Relaxed structures: P21/m ZrTe3(001) on Fm-3m Cu(100)

4 cells of ZrTe3(001) on 15 of Cu(100), with [010] along [01-2]; the film is strained by +1.2% and +0.5% in the plane and +0.0% along its normal. The learned potential PET-MAD placed the film on the substrate, for up to three pairs of terminations. DFT then relaxed up to 6 Å on each side of the interface, with the rest of the substrate held and the rest of the film rigid, and the same atoms of each slab alone.

The strained slab of P21/m ZrTe3(001) alone (48 Te and 16 Zr atoms), relaxed in r2SCAN+rVV10:
64
Lattice="2.5239 7.5718 0 -12.6197 0 0 0 0 30.24" pbc="T T F"
Te -2.736 0.745 6.709
Te -5.349 1.6 6.717
Te -8.415 2.637 6.709
Te -11.028 3.492 6.717
Te -1.475 4.531 6.71
Te -4.087 5.386 6.717
Te -7.154 6.423 6.708
Te -9.766 7.278 6.716
Zr -10.35 1.17 8.434
Zr -3.409 3.064 8.434
Zr -9.088 4.957 8.434
Zr -2.147 6.85 8.435
Te -7.514 0.225 9.528
Te -0.573 2.118 9.528
Te -6.252 4.011 9.528
Te 0.689 5.903 9.528
Te -4.038 1.171 10.618
Te -9.718 3.063 10.617
Te -2.777 4.957 10.618
Te -8.456 6.849 10.618
Zr -1.204 0.224 11.711
Zr -6.883 2.117 11.711
Zr 0.058 4.01 11.711
Zr -5.621 5.903 11.711
Te -11.858 1.669 13.388
Te -4.917 3.562 13.388
Te -10.596 5.455 13.388
Te -3.655 7.348 13.388
Te -8.809 0.661 13.452
Te -1.868 2.554 13.452
Te -7.547 4.447 13.452
Te -0.606 6.339 13.452
Te -4.067 1.192 16.776
Te -9.746 3.085 16.776
Te -2.805 4.978 16.776
Te -8.484 6.871 16.776
Te -1.015 0.145 16.86
Te -6.694 2.038 16.86
Te 0.247 3.931 16.86
Te -5.432 5.824 16.86
Zr -11.667 1.6 18.533
Zr -4.726 3.493 18.533
Zr -10.405 5.386 18.533
Zr -3.464 7.279 18.533
Te -8.833 0.667 19.639
Te -1.892 2.56 19.639
Te -7.571 4.453 19.639
Te -0.63 6.345 19.639
Te -5.356 1.602 20.717
Te -11.035 3.495 20.717
Te -4.094 5.388 20.717
Te -9.773 7.281 20.717
Zr -2.522 0.665 21.826
Zr -8.201 2.558 21.826
Zr -1.26 4.451 21.826
Zr -6.939 6.344 21.826
Te -7.513 0.219 23.517
Te -10.134 1.107 23.536
Te -0.572 2.112 23.517
Te -3.193 3 23.536
Te -6.251 4.005 23.517
Te -8.872 4.893 23.536
Te 0.69 5.898 23.517
Te -1.931 6.786 23.536
